Relaxed structures: Pnma MgB4(100) on P63/mmc MoSe2(0001)

2 cells of MgB4(100) on 7 of MoSe2(0001), with [011] along [5-4-10]; the film is strained by +2.6% and +0.0% in the plane and −1.9% along its normal. The learned potential PET-MAD placed the film on the substrate, for up to three pairs of terminations. DFT then relaxed up to 6 Å on each side of the interface, with the rest of the substrate held and the rest of the film rigid, and the same atoms of each slab alone.

The interface (128 B, 32 Mg, 28 Mo and 56 Se atoms), relaxed in r2SCAN+rVV10:
244
Lattice="-1.655 8.5995 0 -6.6199 -5.733 0 0 0 60.48" pbc="T T F"
Se -6.615 -1.911 7.35
Se -3.305 -1.911 7.35
Se -4.96 0.955 7.35
Se -1.65 0.955 7.35
Se -6.615 3.822 7.35
Se -3.305 3.822 7.35
Se -1.65 6.688 7.35
Mo -6.617 -3.823 9.004
Mo -4.962 -0.956 9.004
Mo -1.652 -0.956 9.004
Mo -6.617 1.91 9.004
Mo -3.307 1.91 9.004
Mo -4.962 4.777 9.004
Mo -1.652 4.777 9.004
Se -6.617 -1.912 10.653
Se -3.307 -1.912 10.653
Se -4.962 0.954 10.653
Se -1.653 0.954 10.653
Se -6.617 3.821 10.653
Se -3.308 3.821 10.653
Se -1.653 6.687 10.653
Se -6.62 -3.822 13.938
Se -4.965 -0.955 13.938
Se -1.655 -0.956 13.938
Se -6.62 1.911 13.938
Se -3.31 1.911 13.938
Se -4.965 4.777 13.938
Se -1.655 4.777 13.938
Mo -6.62 -1.911 15.597
Mo -3.31 -1.911 15.597
Mo -4.965 0.956 15.597
Mo -1.655 0.955 15.597
Mo -6.62 3.822 15.597
Mo -3.31 3.822 15.597
Mo -1.655 6.689 15.597
Se -6.62 -3.822 17.257
Se -4.965 -0.955 17.257
Se -1.655 -0.956 17.257
Se -6.62 1.911 17.257
Se -3.31 1.911 17.257
Se -4.965 4.777 17.257
Se -1.655 4.777 17.257
Se -6.62 -1.911 20.501
Se -3.31 -1.911 20.501
Se -4.965 0.956 20.501
Se -1.655 0.955 20.501
Se -6.62 3.822 20.501
Se -3.31 3.822 20.501
Se -1.655 6.689 20.501
Mo -6.62 -3.822 22.16
Mo -4.965 -0.955 22.16
Mo -1.655 -0.956 22.16
Mo -6.62 1.911 22.16
Mo -3.31 1.911 22.16
Mo -4.965 4.777 22.16
Mo -1.655 4.777 22.16
Se -6.62 -1.911 23.82
Se -3.31 -1.911 23.82
Se -4.965 0.956 23.82
Se -1.655 0.955 23.82
Se -6.62 3.822 23.82
Se -3.31 3.822 23.82
Se -1.655 6.689 23.82
Se -6.638 -3.866 27.045
Se -4.974 -1.012 27.048
Se -1.663 -1.004 27.034
Se -6.623 1.865 27.027
Se -3.32 1.856 27.032
Se -4.969 4.722 27.029
Se -1.659 4.726 27.026
Mo -6.643 -1.958 28.701
Mo -3.306 -1.979 28.689
Mo -4.975 0.908 28.694
Mo -1.672 0.903 28.695
Mo -6.627 3.772 28.686
Mo -3.313 3.77 28.688
Mo -1.658 6.635 28.679
Se -4.955 -1.022 30.345
Se -6.633 1.874 30.332
Se -3.328 1.859 30.344
Se -1.668 4.741 30.348
Se -6.639 -3.869 30.364
Se -1.659 -1.021 30.359
Se -4.966 4.71 30.352
Mg -1.302 1.626 33.128
Mg -4.628 -1.222 33.154
B -6.674 -0.091 33.286
B -6.995 1.526 33.341
B -2.17 3.8 33.259
B -3.733 4.341 33.328
B -5.463 0.947 33.416
B -3.376 2.748 33.357
Mg -2.378 6.178 33.431
B -7.231 -1.593 33.672
B -3.898 1.247 33.804
B -8.095 2.764 33.836
B -4.792 5.618 33.838
Mg -5.533 3.144 34.229
B -5.931 -4.371 34.564
B -4.669 -3.273 34.558
B -2.594 -1.536 34.592
B -1.331 -0.437 34.591
B -6.346 -2.614 34.813
B -3.007 0.226 34.85
B -6.583 -5.668 35.635
B -3.291 -2.812 35.636
Mg -2.473 3.104 35.633
Mg -5.935 0.1 35.658
B -4.975 -2.141 35.906
B -3.696 -1.047 35.918
B -1.655 0.72 35.917
B -0.389 1.827 35.909
B -7.273 1.805 36.496
B -3.972 4.663 36.494
B -6.472 -2.471 36.654
B -3.155 0.387 36.67
B -5.787 2.145 37.228
B -4.522 3.239 37.229
B -2.486 5.018 37.23
B -1.219 6.118 37.234
Mg -4.948 -4.239 37.44
Mg -1.632 -1.381 37.373
B -7.439 -1.359 37.592
B -4.119 1.496 37.6
Mg -4.68 -1.213 38.229
Mg -1.37 1.654 38.229
B -7.194 1.703 38.253
B -3.884 4.569 38.253
B -6.788 -0.048 38.65
B -3.478 2.819 38.65
B -5.522 1.054 38.651
B -2.212 3.921 38.651
B -8.187 2.846 39.129
B -4.877 5.713 39.129
B -7.36 -1.454 39.427
B -4.05 1.413 39.427
B -5.961 -4.348 39.906
B -4.695 -3.246 39.904
B -2.651 -1.482 39.906
B -1.385 -0.38 39.904
B -6.365 -2.597 40.302
B -3.055 0.27 40.302
Mg -5.507 3.087 40.326
Mg -2.197 5.954 40.326
B -6.591 -5.687 40.935
B -3.281 -2.82 40.935
Mg -5.798 0.091 40.912
Mg -2.488 2.958 40.912
B -4.952 -2.17 41.333
B -3.684 -1.07 41.332
B -1.642 0.696 41.333
B -0.375 1.796 41.332
B -7.251 1.77 41.81
B -3.941 4.636 41.81
B -6.425 -2.53 42.109
B -3.115 0.336 42.109
B -5.779 2.13 42.586
B -4.511 3.23 42.587
B -2.469 4.996 42.586
B -1.201 6.096 42.587
Mg -4.97 -4.21 43.008
B -7.417 -1.386 42.984
Mg -1.66 -1.343 43.008
B -4.107 1.481 42.984
Mg -4.68 -1.213 43.593
B -7.194 1.703 43.617
Mg -1.37 1.654 43.593
B -3.884 4.569 43.617
B -6.788 -0.048 44.014
B -5.522 1.054 44.015
B -3.478 2.819 44.014
B -2.212 3.921 44.015
B -8.187 2.846 44.493
B -4.877 5.713 44.493
B -7.36 -1.454 44.791
B -4.05 1.413 44.791
B -5.961 -4.348 45.27
B -4.695 -3.246 45.269
B -2.651 -1.482 45.27
B -1.385 -0.38 45.269
B -6.365 -2.597 45.666
B -3.055 0.27 45.666
Mg -5.507 3.087 45.69
Mg -2.197 5.954 45.69
B -6.591 -5.687 46.3
B -3.281 -2.82 46.3
Mg -5.798 0.091 46.276
Mg -2.488 2.958 46.276
B -4.952 -2.17 46.697
B -3.684 -1.07 46.696
B -1.642 0.696 46.697
B -0.375 1.796 46.696
B -7.251 1.77 47.175
B -3.941 4.636 47.175
B -6.425 -2.53 47.473
B -3.115 0.336 47.473
B -5.779 2.13 47.95
B -4.511 3.23 47.951
B -2.469 4.996 47.95
B -1.201 6.096 47.951
B -7.417 -1.386 48.348
B -4.107 1.481 48.348
Mg -4.97 -4.21 48.372
Mg -1.66 -1.343 48.372
Mg -4.68 -1.213 48.957
B -7.194 1.703 48.981
Mg -1.37 1.654 48.957
B -3.884 4.569 48.981
B -6.777 -0.052 49.389
B -5.518 1.037 49.389
B -3.467 2.814 49.389
B -2.209 3.904 49.389
B -8.158 2.812 49.916
B -4.848 5.679 49.916
B -7.332 -1.484 50.098
B -4.022 1.382 50.098
B -5.955 -4.357 50.662
B -4.686 -3.258 50.664
B -2.645 -1.491 50.662
B -1.376 -0.392 50.664
B -6.361 -2.606 50.928
B -3.051 0.261 50.928
Mg -5.454 3.038 50.904
Mg -2.144 5.904 50.904
B -3.342 -2.748 51.763
B -0.032 0.119 51.763
B -5.005 -2.099 52.016
B -3.745 -1.009 52.012
B -1.695 0.768 52.016
B -0.435 1.857 52.012
Mg -5.822 0.114 52.052
Mg -2.512 2.98 52.052
B -6.504 -2.439 52.752
B -3.194 0.427 52.752
B -7.394 1.929 52.78
B -4.084 4.796 52.78
Mg -4.972 -4.209 53.188
Mg -1.662 -1.343 53.188
B -4.273 1.668 53.196
B -5.813 2.206 53.172
B -4.583 3.269 53.172
B -0.963 4.534 53.196
B -2.503 5.072 53.172
B -1.273 6.136 53.172

The strained slab of Pnma MgB4(100) alone (128 B and 32 Mg atoms), relaxed in r2SCAN+rVV10:
160
Lattice="-1.655 8.5995 0 -6.6199 -5.733 0 0 0 33.6" pbc="T T F"
Mg -4.646 -1.263 6.811
B -6.673 -0.147 6.787
B -5.46 0.903 6.789
B -7.005 1.46 6.801
Mg -1.337 1.602 6.811
B -3.363 2.719 6.79
B -2.151 3.77 6.787
B -3.695 4.327 6.801
B -7.21 -1.645 7.207
B -3.9 1.221 7.209
B -8.092 2.71 7.331
Mg -5.599 3.182 7.285
B -4.783 5.576 7.331
Mg -2.292 6.052 7.272
B -5.907 -4.434 8.088
B -4.648 -3.342 8.087
B -2.596 -1.569 8.088
B -1.337 -0.476 8.088
B -6.331 -2.666 8.324
B -3.021 0.2 8.325
B -8.243 2.882 9.136
B -4.933 5.749 9.136
Mg -5.886 0.15 9.15
Mg -2.573 3.019 9.15
B -4.971 -2.183 9.409
B -3.699 -1.08 9.409
B -1.661 0.684 9.409
B -0.39 1.787 9.409
B -7.277 1.768 10.008
B -3.967 4.635 10.008
B -6.471 -2.511 10.157
B -3.161 0.356 10.158
B -5.789 2.114 10.735
B -4.523 3.211 10.738
B -2.479 4.981 10.735
B -1.213 6.078 10.738
Mg -6.597 4.317 10.916
Mg -3.287 7.184 10.915
B -7.433 -1.399 11.101
B -4.122 1.467 11.101
Mg -4.678 -1.247 11.736
Mg -1.368 1.62 11.736
B -7.191 1.669 11.76
B -3.881 4.535 11.76
B -6.786 -0.081 12.157
B -5.52 1.021 12.158
B -3.476 2.785 12.157
B -2.21 3.887 12.158
B -8.185 2.813 12.636
B -4.875 5.679 12.636
B -7.357 -1.487 12.934
B -4.048 1.379 12.934
B -5.958 -4.382 13.413
B -4.692 -3.28 13.411
B -2.648 -1.515 13.413
B -1.382 -0.413 13.411
B -6.363 -2.63 13.809
B -3.053 0.236 13.809
Mg -5.504 3.054 13.833
Mg -2.194 5.92 13.833
Mg -5.796 0.057 14.419
B -8.243 2.879 14.442
Mg -2.486 2.924 14.419
B -4.933 5.746 14.442
B -4.95 -2.204 14.84
B -3.682 -1.104 14.839
B -1.64 0.663 14.84
B -0.372 1.763 14.839
B -7.249 1.736 15.317
B -3.939 4.603 15.317
B -6.423 -2.564 15.616
B -3.113 0.302 15.616
B -5.777 2.096 16.093
B -4.509 3.196 16.094
B -2.467 4.963 16.093
B -1.199 6.063 16.094
Mg -4.968 -4.244 16.515
B -7.415 -1.42 16.491
Mg -1.658 -1.377 16.515
B -4.105 1.447 16.491
Mg -4.678 -1.247 17.1
Mg -1.368 1.62 17.1
B -7.191 1.669 17.124
B -3.881 4.535 17.124
B -6.786 -0.081 17.521
B -5.52 1.021 17.522
B -3.476 2.785 17.521
B -2.21 3.887 17.522
B -8.185 2.813 18
B -4.875 5.679 18
B -7.357 -1.487 18.298
B -4.048 1.379 18.298
B -5.958 -4.382 18.777
B -4.692 -3.28 18.776
B -2.648 -1.515 18.777
B -1.382 -0.413 18.776
B -6.363 -2.63 19.174
B -3.053 0.236 19.174
Mg -5.504 3.054 19.197
Mg -2.194 5.92 19.197
Mg -5.796 0.057 19.783
B -8.243 2.879 19.806
Mg -2.486 2.924 19.783
B -4.933 5.746 19.806
B -4.95 -2.204 20.204
B -3.682 -1.104 20.203
B -1.64 0.663 20.204
B -0.372 1.763 20.203
B -7.249 1.736 20.682
B -3.939 4.603 20.682
B -6.423 -2.564 20.98
B -3.113 0.302 20.98
B -5.777 2.096 21.457
B -4.509 3.196 21.458
B -2.467 4.963 21.457
B -1.199 6.063 21.458
Mg -4.968 -4.244 21.879
B -7.415 -1.42 21.855
Mg -1.658 -1.377 21.879
B -4.105 1.447 21.855
Mg -4.678 -1.247 22.464
Mg -1.368 1.62 22.464
B -7.191 1.669 22.488
B -3.881 4.535 22.488
B -6.775 -0.086 22.896
B -5.516 1.003 22.896
B -3.465 2.781 22.896
B -2.206 3.87 22.896
B -8.156 2.778 23.423
B -4.846 5.645 23.423
B -7.33 -1.518 23.605
B -4.02 1.348 23.605
B -5.953 -4.391 24.169
B -4.683 -3.292 24.171
B -2.643 -1.525 24.169
B -1.373 -0.425 24.171
B -6.359 -2.64 24.435
B -3.049 0.227 24.435
Mg -5.451 3.004 24.411
Mg -2.141 5.871 24.411
B -3.34 -2.781 25.27
B -0.03 0.085 25.27
B -5.003 -2.133 25.523
B -3.743 -1.043 25.519
B -1.693 0.734 25.523
B -0.433 1.823 25.519
Mg -5.82 0.08 25.558
Mg -2.51 2.947 25.558
B -6.502 -2.473 26.259
B -3.192 0.393 26.259
B -7.391 1.896 26.287
B -4.081 4.762 26.287
Mg -4.969 -4.243 26.695
Mg -1.659 -1.377 26.695
B -4.27 1.634 26.703
B -5.81 2.172 26.679
B -4.581 3.236 26.679
B -0.96 4.501 26.703
B -2.5 5.038 26.679
B -1.271 6.102 26.679
